Relaxed crystal structures

PbCoCl4 (I-42d), relaxed in r2SCAN+U:
{"group": "I-42d", "cell": {"a": 9.104, "c": 8.128}, "sites": [["Pb", "4a", 0, 0, 0], ["Co", "4b", 0, 0, 0.5], ["Cl", "16e", 0.046, 0.182, 0.3153]]}

TlCoCl3 (R-3c), relaxed in r2SCAN+U:
{"group": "R-3c", "cell": {"a": 6.957, "c": 16.818}, "sites": [["Tl", "6a", 0, 0, 0.25], ["Co", "6b", 0, 0, 0], ["Cl", "18e", 0.4751, 0, 0.25]]}

Co3OCl4 (I212121), relaxed in r2SCAN+U:
{"group": "I2_12_12_1", "cell": {"a": 15.035, "b": 10.197, "c": 5.087}, "sites": [["Co", "4b", 0.25, 0.0945, 0], ["Co", "8d", 0.4088, 0.8851, 0.9666], ["O", "4a", 0.1695, 0, 0.25], ["Cl", "4a", 0.498, 0, 0.25], ["Cl", "8d", 0.327, 0.24, 0.2534], ["Cl", "4c", 0, 0.25, 0.2307]]}

Co3SCl4 (I212121), relaxed in r2SCAN+U:
{"group": "I2_12_12_1", "cell": {"a": 15.901, "b": 10.777, "c": 5.344}, "sites": [["Co", "4b", 0.25, 0.1221, 0], ["Co", "8d", 0.416, 0.8757, 0.0125], ["S", "4a", 0.1646, 0, 0.25], ["Cl", "4a", 0.5004, 0, 0.25], ["Cl", "8d", 0.3324, 0.2475, 0.2435], ["Cl", "4c", 0, 0.25, 0.2756]]}

CsCoCl4 (C2/c), relaxed in r2SCAN+U:
{"group": "C2/c", "cell": {"a": 14.725, "b": 6.383, "c": 7.616, "beta": 105.14}, "sites": [["Cs", "4e", 0, 0.1669, 0.25], ["Co", "4c", 0.25, 0.25, 0], ["Cl", "8f", 0.1011, 0.3456, 0.9067], ["Cl", "8f", 0.2065, 0.0308, 0.6324]]}

Co2HCl3 (P6322), relaxed in r2SCAN+U:
{"group": "P6_322", "cell": {"a": 6.439, "c": 9.323}, "sites": [["Co", "4f", "1/3", "2/3", 0.0751], ["H", "2c", "1/3", "2/3", 0.25], ["Cl", "6g", 0.3255, 0, 0]]}

TlCoCl3 (R-3c), relaxed in HSE06:
{"group": "R-3c", "cell": {"a": 6.986, "c": 16.923}, "sites": [["Tl", "6a", 0, 0, 0.25], ["Co", "6b", 0, 0, 0], ["Cl", "18e", 0.4771, 0, 0.25]]}
